Relaxed structures: Fm-3m CaS(100) on F-43m AlP(110)

4 cells of CaS(100) on 3 of AlP(110), with [001] along [001]; the film is strained by +1.9% and −3.9% in the plane and +0.6% along its normal. The learned potential PET-MAD placed the film on the substrate, for up to three pairs of terminations. DFT then relaxed up to 6 Å on each side of the interface, with the rest of the substrate held and the rest of the film rigid, and the same atoms of each slab alone.

The strained slab of Fm-3m CaS(100) alone (28 Ca and 28 S atoms), relaxed in r2SCAN+rVV10:
56
Lattice="0 5.4636 0 -11.59 0 0 0 0 30.24" pbc="T T F"
S -7.722 0.382 6.539
S -1.928 0.382 6.539
S -10.62 3.114 6.539
S -4.825 3.113 6.539
Ca -10.619 0.382 6.635
Ca -4.823 0.382 6.635
Ca -7.722 3.114 6.635
Ca -1.927 3.114 6.635
S -10.621 0.382 9.423
Ca -7.724 0.382 9.4
S -4.826 0.382 9.423
Ca -1.929 0.382 9.401
Ca -10.621 3.114 9.4
S -7.723 3.114 9.423
Ca -4.826 3.114 9.401
S -1.928 3.114 9.423
Ca -10.622 0.383 12.261
S -7.724 0.383 12.261
Ca -4.827 0.383 12.261
S -1.929 0.383 12.261
S -10.622 3.115 12.261
Ca -7.724 3.115 12.261
S -4.827 3.115 12.261
Ca -1.929 3.115 12.261
S -10.622 0.383 15.121
Ca -7.724 0.383 15.121
S -4.827 0.383 15.121
Ca -1.929 0.383 15.121
Ca -10.622 3.115 15.121
S -7.724 3.115 15.121
Ca -4.827 3.115 15.121
S -1.929 3.115 15.121
Ca -10.622 0.383 17.98
S -7.724 0.383 17.98
Ca -4.827 0.383 17.98
S -1.929 0.383 17.98
S -10.622 3.115 17.98
Ca -7.724 3.115 17.98
S -4.827 3.115 17.98
Ca -1.929 3.115 17.98
S -10.62 0.383 20.812
Ca -7.719 0.382 20.847
S -4.825 0.383 20.812
Ca -1.924 0.382 20.847
Ca -10.616 3.113 20.847
S -7.722 3.115 20.812
Ca -4.821 3.113 20.847
S -1.927 3.115 20.812
Ca -10.616 0.382 23.616
Ca -4.821 0.382 23.616
Ca -7.719 3.113 23.616
Ca -1.924 3.113 23.616
S -7.719 0.383 23.7
S -1.924 0.383 23.7
S -10.617 3.115 23.7
S -4.822 3.115 23.7
